Relaxed structures: R-3c Ga2O3(0001) on P41212 TeO2(101)

2 cells of Ga2O3(0001) on 1 of TeO2(101), with [1-210] along [010]; the film is strained by +4.0% and −4.2% in the plane and +0.4% along its normal. The learned potential PET-MAD placed the film on the substrate, for up to three pairs of terminations. DFT then relaxed up to 6 Å on each side of the interface, with the rest of the substrate held and the rest of the film rigid, and the same atoms of each slab alone.

The strained slab of R-3c Ga2O3(0001) alone (32 Ga and 48 O atoms), relaxed in r2SCAN+rVV10:
80
Lattice="4.7759 0 0 0 8.9761 0 0 0 30.24" pbc="T T F"
O 3.671 1.208 7.237
Ga 2.963 2.834 7.167
O 1.283 5.695 7.236
Ga 0.576 7.322 7.167
O 1.196 2.89 7.267
O 3.778 4.406 7.257
O 3.584 7.377 7.267
O 1.39 8.893 7.257
Ga 0.519 1.353 8.143
Ga 2.907 5.841 8.143
Ga 0.497 4.302 8.489
Ga 2.885 8.79 8.489
O 4.494 2.719 9.442
O 2.106 7.207 9.442
O 1.955 1.316 9.52
O 2.115 4.424 9.515
O 4.343 5.804 9.52
O 4.503 8.912 9.515
Ga 2.853 2.838 10.363
Ga 0.466 7.327 10.363
Ga 0.509 1.243 10.92
Ga 2.897 5.731 10.92
O 3.598 4.134 11.742
O 1.21 8.622 11.742
O 3.61 1.412 11.769
O 1.409 2.767 11.754
O 1.222 5.9 11.77
O 3.796 7.255 11.754
Ga 0.506 4.281 12.582
Ga 2.894 8.769 12.582
Ga 2.855 2.72 13.162
Ga 0.467 7.208 13.162
O 2.142 1.122 13.98
O 4.531 2.889 14.008
O 1.942 4.248 13.993
O 4.53 5.61 13.98
O 2.143 7.378 14.008
O 4.33 8.736 13.993
Ga 0.466 1.289 14.827
Ga 2.854 5.777 14.827
Ga 0.507 4.218 15.408
Ga 2.895 8.706 15.408
O 3.808 1.258 16.241
O 1.217 2.619 16.227
O 1.42 5.746 16.241
O 3.605 7.107 16.227
O 3.606 4.383 16.252
O 1.218 8.871 16.252
Ga 2.894 2.785 17.073
Ga 0.506 7.273 17.073
Ga 0.467 1.224 17.653
Ga 2.855 5.712 17.653
O 2.143 1.393 18.499
O 4.33 2.752 18.485
O 2.142 4.114 18.471
O 4.531 5.881 18.499
O 1.942 7.24 18.485
O 4.53 8.602 18.471
Ga 0.464 4.275 19.318
Ga 2.852 8.763 19.318
Ga 2.896 2.688 19.886
Ga 0.508 7.176 19.886
O 3.634 1.102 20.727
O 3.797 4.211 20.722
O 1.246 5.59 20.727
O 1.409 8.7 20.722
O 1.248 2.812 20.79
O 3.636 7.3 20.79
Ga 0.476 1.227 21.751
Ga 2.864 5.716 21.751
Ga 0.456 4.175 22.098
Ga 2.843 8.663 22.098
O 1.971 1.128 22.985
O 4.557 2.638 22.981
O 2.08 4.318 23.006
O 4.359 5.616 22.985
O 2.169 7.126 22.981
O 4.468 8.806 23.006
Ga 2.792 2.694 23.122
Ga 0.404 7.182 23.122
